Relaxed structures: amorphous B68Ge16Si16 oxide

A learned potential made each cell by melting and quenching, and DFT then relaxed it at 0 K.

A cell of the glass, with its volume free (B26Ge6O63Si6), relaxed in r2SCAN+rVV10:
101
Lattice="11.0084 0 0 0 11.0084 0 0 0 11.0084" pbc="T T T"
O 1.345 6.694 0.034
O 2.255 8.852 0.155
B 5.62 10.967 0.641
O 5.296 1.28 0.786
O 3.657 3.511 0.903
O 6.108 7.709 0.94
Ge 0.658 9.123 0.891
Ge 9.801 0.402 0.987
B 6.684 6.481 1.046
O 9.657 2.093 1.303
O 0.395 10.787 1.422
O 5.396 10.146 1.705
O 8.515 10.544 1.805
O 0.145 7.979 2.092
Si 5.933 8.712 2.222
B 3.644 3.3 2.269
O 6.967 5.973 2.284
O 8.034 3.852 2.465
B 8.054 5.218 2.605
Si 9.355 2.921 2.657
B 8.461 9.643 2.843
O 2.421 3.229 2.88
B 0.981 7.224 2.88
O 4.827 3.169 2.957
O 10.573 3.946 2.973
O 9.188 5.88 3.042
O 2.278 7.626 3.039
O 7.344 8.903 3.007
B 10.438 5.303 3.135
O 4.949 8.037 3.274
O 0.544 6.041 3.398
O 9.486 9.467 3.714
O 9.168 1.867 3.861
O 2.001 0.836 4.174
Ge 3.533 7.847 4.217
O 5.675 1.21 4.546
Ge 2.249 2.545 4.486
Si 5.14 2.742 4.49
B 10.417 9.967 4.542
O 0.667 9.439 4.595
O 6.244 3.739 5.127
O 3.324 9.318 5.139
O 3.871 6.478 5.24
Ge 1.994 10.432 5.21
O 3.749 2.822 5.343
O 0.987 3.356 5.326
B 6.439 0.467 5.394
Si 9.175 1.274 5.365
O 10.154 10.995 5.404
O 7.679 0.906 5.797
O 5.979 10.286 5.863
O 8.4 6.446 6.291
O 9.823 2.276 6.422
B 6.73 3.676 6.408
O 8.083 8.772 6.361
Si 10.952 3.422 6.542
O 10.195 4.862 6.489
B 8.858 5.173 6.495
B 8.894 7.69 6.521
B 3.7 6.263 6.574
O 7.938 4.2 6.679
O 2.046 0.148 6.824
O 10.194 7.887 6.914
Si 6.659 9.267 6.929
O 2.455 6.358 7.129
O 5.66 8.008 7.109
O 6.044 2.991 7.356
O 4.754 5.882 7.391
O 0.954 9.241 7.629
B 10.629 8.93 7.673
B 5.697 6.802 7.758
O 0.752 3.108 7.917
B 1.485 10.496 7.879
B 2.072 6.565 8.409
O 9.777 9.671 8.449
O 6.865 9.956 8.364
B 5.802 2.437 8.564
O 6.59 6.553 8.75
O 6.111 1.131 8.783
O 0.921 5.939 8.847
O 1.393 0.058 9.105
B 0.212 2.897 9.158
O 8.435 5.167 9.2
B 6.379 10.881 9.229
O 2.755 7.423 9.265
O 9.989 3.425 9.445
O 5.162 3.189 9.526
B 7.324 5.844 9.637
B 1.857 1.205 9.726
B 9.581 4.681 9.749
B 9.959 9.924 9.776
O 3.163 1.275 10.056
O 0.924 2.165 10.06
B 0.536 6.016 10.168
O 9.512 0.108 10.29
B 2.193 7.656 10.497
O 10.54 8.93 10.542
O 6.172 10.451 10.509
O 10.372 5.473 10.571
Ge 4.335 2.347 10.82
O 7.059 5.75 10.968

A cell of the glass, with its volume free (B26Ge6O63Si6), relaxed in r2SCAN+rVV10:
101
Lattice="10.8486 0 0 0 10.8486 0 0 0 10.8486" pbc="T T T"
O 4.31 6.833 0.01
Ge 7.02 5.639 0.242
O 2.41 4.563 0.258
O 7.001 9.112 0.348
O 8.404 4.603 0.362
B 7.445 10.411 0.358
O 5.509 4.6 0.541
Si 0.92 5.178 0.639
B 5.826 3.018 0.741
Ge 3.881 5.326 0.818
O 4.496 2.47 0.86
O 9.309 2.021 1.101
O 6.941 0.396 1.324
O 1.128 6.611 1.386
O 7.03 6.747 1.56
O 3.85 10.605 1.595
O 0.177 4.255 1.752
Si 6.827 8.344 1.765
O 6.647 2.938 1.937
Ge 4.052 1.39 2.155
O 2.761 8.471 2.313
O 3.594 5.731 2.5
O 5.409 8.601 2.466
Si 6.794 1.436 2.561
Ge 2.258 6.884 2.704
O 8.026 8.955 2.691
Si 4.022 9.392 2.673
O 10.553 0.246 2.822
Ge 9.582 1.663 2.773
B 10.286 4.328 2.903
O 2.561 1.792 2.966
O 5.385 1.176 3.314
O 9.807 5.508 3.419
O 8.048 1.316 3.556
O 10.049 3.151 3.58
B 8.852 8.445 3.636
B 10.811 10.139 3.771
O 10.007 9.061 4.025
B 2.661 2.544 4.1
O 3.745 3.373 4.22
O 3.961 9.853 4.208
O 1.651 6.973 4.327
O 8.505 7.271 4.25
O 1.148 10.219 4.446
B 9.092 6.07 4.468
O 1.373 4.714 4.947
O 1.664 2.424 5.042
B 1.08 6.039 5.152
B 4.279 3.88 5.369
O 4.854 5.125 5.377
B 0.94 3.504 5.452
B 3.885 10.254 5.496
O 8.965 5.53 5.736
B 1.429 10.153 5.77
O 10.09 1.163 5.933
O 5.253 7.646 6.049
O 0.221 6.464 6.112
O 6.866 9.413 6.051
B 6.302 10.661 6.115
O 4.947 10.835 6.138
O 7.161 0.857 6.214
O 2.723 10.173 6.222
B 9.696 2.452 6.251
O 10.682 3.428 6.251
O 4.179 3.14 6.5
B 6.405 8.23 6.542
O 8.437 2.81 6.595
B 9.972 5.776 6.633
Si 4.704 6.204 6.572
O 0.444 10.132 6.731
B 7.27 2.099 6.756
B 10.264 0.164 6.865
O 3.148 6.216 7.003
O 6.275 2.668 7.493
B 4.921 2.748 7.582
O 7.088 7.656 7.587
O 5.557 5.846 7.926
O 9.474 0.116 7.968
O 9.878 5.535 7.987
B 2.384 6.125 8.14
O 1.361 5.238 8.155
B 6.606 6.631 8.365
O 4.204 2.524 8.721
B 0.137 5.358 8.783
O 4.185 0.215 9.21
B 3.541 1.435 9.178
O 2.603 6.916 9.227
O 9.186 2.292 9.389
Si 9.532 0.687 9.473
O 2.209 1.51 9.55
O 4.131 8.741 9.543
B 3.476 9.936 9.526
O 7.152 6.464 9.589
B 1.485 0.36 9.819
O 2.136 9.995 9.829
B 3.655 7.508 9.862
O 0.155 0.409 10.069
O 0.03 5.295 10.145
O 8.371 10.791 10.299
O 6.605 2.646 10.454
Ge 8.314 2.893 10.787

A cell of the glass, with its volume free (B26Ge6O63Si6), relaxed in r2SCAN+rVV10:
101
Lattice="11.1585 0 0 0 11.1585 0 0 0 11.1585" pbc="T T T"
O 10.788 8.708 0.1
O 4.173 7.256 0.224
O 8.473 8.353 0.484
O 0.822 11.039 0.515
Si 0.992 9.44 0.555
B 10.091 5.164 0.846
O 9.097 6.1 0.845
O 2.378 1.597 0.981
B 1.264 0.893 1.321
B 8.708 7.306 1.343
B 5.035 7.362 1.274
O 5.899 6.328 1.577
O 7.186 1.386 1.666
O 10.23 4.249 1.848
B 5.917 5.007 1.862
O 5.146 8.557 1.92
O 4.817 4.175 1.977
O 1.509 8.981 2.035
O 7.129 4.402 2.112
O 0.175 7.039 2.424
O 0.597 1.227 2.459
B 3.706 4.497 2.687
O 8.599 7.5 2.704
O 10.046 10.008 2.689
Ge 7.395 2.805 2.771
B 1.227 7.881 2.759
O 5.274 10.742 2.774
Si 6.548 0.527 2.935
O 2.788 3.554 3.032
B 5.054 9.384 2.983
B 9.66 4.161 3.089
O 3.543 5.803 3.089
B 8.931 10.339 3.057
O 9.001 2.992 3.431
O 7.742 10.673 3.474
Ge 10 6.866 3.554
B 1.033 1.629 3.67
B 1.714 3.891 3.839
B 2.404 6.161 3.777
O 2.076 7.489 3.77
O 6.384 1.853 3.913
O 9.69 5.192 3.998
O 0.805 2.927 4.127
O 4.76 8.899 4.222
O 1.555 5.192 4.264
O 1.683 0.722 4.465
O 10.478 7.876 4.872
O 8.026 8.416 5.593
O 3.259 2.719 5.836
Ge 4.269 9.49 5.794
O 4.025 0.044 5.894
Ge 2.626 1.08 5.886
O 6.011 6.449 5.935
O 3.633 6.538 5.95
Si 9.602 8.695 5.944
O 9.886 10.281 5.932
O 7.891 3.759 6.001
O 8.591 1.371 6.178
B 8.787 2.692 6.185
B 4.808 5.907 6.3
O 2.78 8.736 6.326
B 9.032 4.464 6.439
B 2.687 7.385 6.491
O 9.95 3.406 6.559
Ge 6.766 7.839 6.652
O 9.165 5.735 6.817
O 5.553 9.067 6.928
Si 9.347 0.204 7.021
O 4.847 4.733 6.98
O 1.646 6.864 7.226
O 1.727 0.912 7.371
Ge 3.727 3.474 7.351
O 9.945 8.133 7.429
O 10.546 0.822 7.88
B 0.609 1.384 8.038
Si 9.121 6.853 7.984
O 8.233 10.68 7.978
O 7.561 7.33 8.148
O 2.268 4.01 8.164
O 4.57 2.343 8.355
B 1.887 6.84 8.567
O 5.403 0.233 8.875
O 0.763 2.346 8.996
O 3.122 7.3 8.984
B 4.585 1.266 9.193
B 1.837 3.182 9.184
B 8.098 10.119 9.223
O 9.753 6.311 9.344
B 5.602 10.158 9.435
O 1.001 6.389 9.478
O 6.88 9.765 9.71
O 4.573 9.34 9.763
B 10.955 5.956 9.898
O 9.231 9.859 9.942
Si 3.525 8.238 10.251
O 3.888 1.18 10.381
O 2.527 3.133 10.353
O 2.178 8.977 10.724
B 2.928 1.963 10.956
O 10.968 5.099 10.967
B 9.477 8.99 10.967

A cell of the glass, with its volume free (B26Ge6O63Si6), relaxed in r2SCAN+rVV10:
101
Lattice="11.0244 0 0 0 11.0244 0 0 0 11.0244" pbc="T T T"
O 3.515 10.221 0.017
O 7.915 5.855 0.109
O 8.985 0.979 0.293
O 0.225 1.532 0.259
O 2.501 2.104 0.337
O 5.34 5.675 0.61
O 3.882 3.873 0.89
O 5.292 0.956 1.068
Ge 0.379 5.956 1.093
B 8.541 6.602 1.059
O 10.685 9.078 1.149
O 0.656 4.241 1.207
B 2.899 3.031 1.252
O 6.488 3.066 1.323
B 4.668 4.822 1.442
O 9.778 6.273 1.549
B 9.064 0.502 1.593
O 7.99 7.744 1.586
B 6.117 1.798 1.743
O 8.365 10.392 1.931
O 8.758 3.406 2.008
B 7.451 3.775 2.043
O 1.571 6.784 2.061
Ge 9.221 8.886 2.128
B 0.983 3.553 2.388
O 2.257 3.102 2.48
O 9.765 1.12 2.587
O 7.172 4.881 2.796
O 4.791 5.003 2.797
O 6.665 1.504 2.97
Si 9.618 2.636 3.141
O 0.051 3.291 3.338
B 6.004 5.441 3.263
B 1.545 7.058 3.4
O 9.911 8.388 3.639
O 2.218 8.163 3.821
B 6.667 0.52 3.92
O 5.779 10.525 3.861
O 0.88 6.207 4.249
O 6.078 6.444 4.16
B 5.775 9.276 4.406
O 8.856 2.591 4.562
O 6.958 8.586 4.581
B 7.082 7.22 4.676
O 4.607 8.701 4.75
B 10.38 8.771 4.862
O 7.511 0.629 4.991
Si 3.043 8.709 5.093
B 8.545 1.473 5.302
O 8.209 6.693 5.264
O 10.363 10.073 5.263
B 0.242 6.5 5.429
O 2.503 10.181 5.465
O 10.88 7.799 5.701
O 0.026 5.491 6.313
O 2.812 7.69 6.334
O 9.322 1.166 6.379
Si 10.333 10.961 6.622
Ge 2.382 0.065 6.944
O 3.569 1.353 6.873
O 0.737 0.617 7.003
Ge 8.256 6.346 6.977
B 10.34 4.653 7.128
B 3.671 7.155 7.24
O 8.98 4.798 7.292
O 6.552 6.408 7.326
O 3.471 5.86 7.618
O 4.757 7.846 7.721
O 11.006 3.678 7.803
O 5.962 10.985 7.759
O 5.924 2.774 7.922
O 9.865 10.044 7.852
Ge 4.912 1.35 7.997
O 9.126 7.47 7.981
B 5.819 7.131 8.228
O 2.83 10.114 8.321
O 7.42 9.334 8.533
Si 8.978 8.948 8.616
B 5.559 3.79 8.774
B 3.394 5.122 8.758
B 6.452 10.256 8.817
B 11.011 2.845 8.871
O 4.231 4.08 8.941
O 1.234 2.563 9.403
O 9.882 2.311 9.492
O 6.511 4.451 9.494
O 4.335 1.305 9.641
O 6.033 7.045 9.572
O 2.45 5.413 9.709
O 2.66 7.757 9.745
Ge 2.412 9.487 9.892
B 1.92 6.636 9.993
O 9.515 8.896 10.147
O 6.008 10.376 10.108
O 0.719 9.773 10.156
Si 6.438 5.751 10.464
O 0.658 6.677 10.551
Si 4.772 0.21 10.748
B 10.016 1.628 10.683
B 1.335 2.067 10.676
B 10.672 9.22 10.813

A cell of the glass, with its volume free (B24Ge6O60Si6), relaxed in r2SCAN+rVV10:
96
Lattice="10.7548 0 0 0 10.7548 0 0 0 10.7548" pbc="T T T"
O 2.185 4.951 0.08
B 9.861 5.285 0.142
B 4.825 10.44 0.182
O 7.541 7.551 0.321
O 3.863 0.619 0.421
O 10.693 6.337 0.424
O 10.262 2.364 0.523
Si 7.219 5.973 0.608
O 8.614 5.171 0.666
B 10.168 1.032 0.826
O 2.678 2.893 1.028
O 5.402 9.581 1.061
B 7.554 8.541 1.24
O 8.385 9.599 1.165
Si 3.055 1.425 1.561
O 1.616 0.706 1.955
O 9.547 0.705 2.006
O 6.52 5.835 2.074
O 2.835 9.504 2.099
B 8.913 10.273 2.249
B 1.651 10.141 2.303
B 5.315 9.1 2.398
O 6.832 8.339 2.461
O 4.442 7.963 2.636
B 3.142 8.297 2.692
O 3.957 1.53 2.889
O 0.632 9.433 2.883
O 6.603 1.561 3.236
Si 6.968 6.876 3.254
O 2.129 7.601 3.321
O 5.323 10.038 3.43
B 0.9 8.207 3.497
O 8.771 9.747 3.493
B 6.999 2.801 3.642
O 8.318 3.206 3.581
O 8.497 6.553 3.61
Si 5.193 0.856 3.693
B 9.309 2.429 4.135
O 5.999 3.634 4.101
O 10.644 2.725 4.165
O 10.658 5.067 4.182
O 10.693 7.66 4.277
B 0.467 3.889 4.577
Si 9.796 6.358 4.565
O 6.119 7.063 4.585
O 8.887 1.364 4.872
Ge 9.345 10.462 4.968
B 6.049 4.5 5.144
O 4.945 1.114 5.276
B 5.012 6.612 5.273
O 1.567 3.908 5.395
O 4.93 5.259 5.448
O 0.221 10.121 5.502
O 2.267 1.642 5.816
O 7.213 4.652 5.814
O 4.104 7.463 5.777
O 3.248 9.664 5.886
B 2.368 3 6.031
O 9.284 6.188 6.117
Ge 3.605 0.596 6.276
O 8.352 9.809 6.261
B 3.643 8.503 6.512
Si 8.366 5.062 6.843
B 0.286 9.694 6.807
O 3.343 3.425 6.902
O 0.508 8.358 7.063
O 9.236 3.737 7.201
O 7.951 1.746 7.385
O 5.974 10.468 7.438
Ge 7.674 0.011 7.556
O 0.071 10.617 7.809
B 8.931 2.569 7.855
O 3.502 8.389 7.888
O 3.897 0.632 8.014
O 5.706 4.332 8.128
Ge 3.96 4.337 8.225
O 3.553 6.03 8.248
O 7.717 5.578 8.26
B 0.281 7.721 8.257
B 5.043 0.002 8.422
O 0.697 6.42 8.443
B 3.25 7.294 8.683
B 6.561 5.114 8.852
O 9.582 2.231 9.026
O 8.318 10.229 9.094
O 10.466 8.359 9.338
Ge 10.043 10.063 9.3
O 3.524 3.388 9.627
O 5.35 10.37 9.674
O 2.605 7.514 9.899
O 10.272 4.319 9.993
B 10.046 2.972 10.082
Ge 1.347 6.273 10.104
O 6.287 5.398 10.17
O 10.643 0.06 10.728
B 2.801 3.746 10.731

A cell of the glass, with its volume free (B26Ge6O63Si6), relaxed in r2SCAN+rVV10:
101
Lattice="11.296 0 0 0 11.296 0 0 0 11.296" pbc="T T T"
O 2.822 5.153 0.088
Si 2.7 6.771 0.086
O 7.722 4.737 0.254
Ge 10.945 6.42 0.308
Ge 8.634 3.229 0.35
O 7.563 1.921 0.651
O 11.102 4.764 0.745
O 7.306 10.908 0.794
B 3.162 11.027 0.904
O 2.596 0.982 1.021
Ge 6.479 9.393 1.139
Si 3.451 2.322 1.304
Si 9.292 8.525 1.338
B 7.278 0.835 1.396
O 7.71 8.195 1.406
O 3.14 7.299 1.548
O 10.158 7.188 1.676
O 9.574 3.315 1.828
O 4.897 1.905 1.915
B 10.638 4.16 1.902
O 3.152 10.226 2.017
O 9.702 9.733 2.325
O 2.749 3.297 2.374
O 5.498 9.294 2.557
O 6.831 0.904 2.719
B 2.407 6.98 2.673
B 5.473 1.074 2.827
O 11.243 4.376 3.093
O 1.491 7.891 3.111
O 2.508 5.773 3.248
Si 4.242 10.082 3.214
B 10.563 9.787 3.38
O 4.728 0.283 3.67
Si 2.833 4.263 3.668
O 11.165 10.964 3.697
B 10.544 0.793 4.147
O 11.251 1.94 4.11
O 10.834 8.679 4.139
B 0.683 7.937 4.209
O 4.311 4.267 4.331
Si 0.218 3.486 4.434
O 3.726 9.265 4.492
O 9.272 0.63 4.645
O 8.182 2.764 4.682
O 6.915 7.473 4.738
O 1.774 3.734 4.772
O 8.532 5.704 4.928
B 7.236 6.156 4.932
O 6.951 9.844 4.944
B 8.193 1.414 4.955
B 4.905 5.262 5.046
O 6.27 5.213 5.119
B 7.407 8.611 5.321
O 0.988 7.351 5.404
O 7.129 0.854 5.624
Ge 8.853 4.094 5.579
O 4.168 6.267 5.608
O 10.588 3.976 5.655
B 3.147 9.207 5.733
B 6.637 10.885 5.785
O 2.132 10.072 6.041
O 8.34 8.589 6.313
B 0.208 7.7 6.496
B 4.267 7.125 6.668
O 3.593 8.309 6.67
B 0.999 10.07 6.802
O 5.726 10.638 6.798
O 10.539 6.834 6.93
O 0.338 8.903 7.135
O 8.316 3.855 7.224
O 0.492 11.262 7.237
Ge 8.998 7.472 7.457
O 7.889 6.165 7.738
O 5.033 6.763 7.76
O 9.458 11.005 7.791
B 10.664 0.371 7.907
B 7.88 4.831 8.061
B 5.945 10.548 8.147
B 8.364 0.091 8.55
O 7.216 10.68 8.618
O 10.748 1.496 8.704
O 9.046 8.465 8.884
O 4.888 10.304 8.986
O 8.456 1.233 9.307
O 7.373 4.419 9.256
B 9.647 1.902 9.431
Ge 4.827 6.312 9.414
O 4.235 4.651 9.52
B 9.538 8.038 10.059
O 9.906 6.705 10.207
O 3.64 7.354 10.193
O 9.75 2.929 10.322
B 4.76 10.047 10.328
B 7.127 5.159 10.389
O 6.294 6.254 10.388
B 3.594 4.269 10.677
O 5.629 9.164 10.931
O 3.748 10.686 11.009
O 1.149 7.166 11.136
O 9.653 8.938 11.093
O 3.752 3.018 11.169
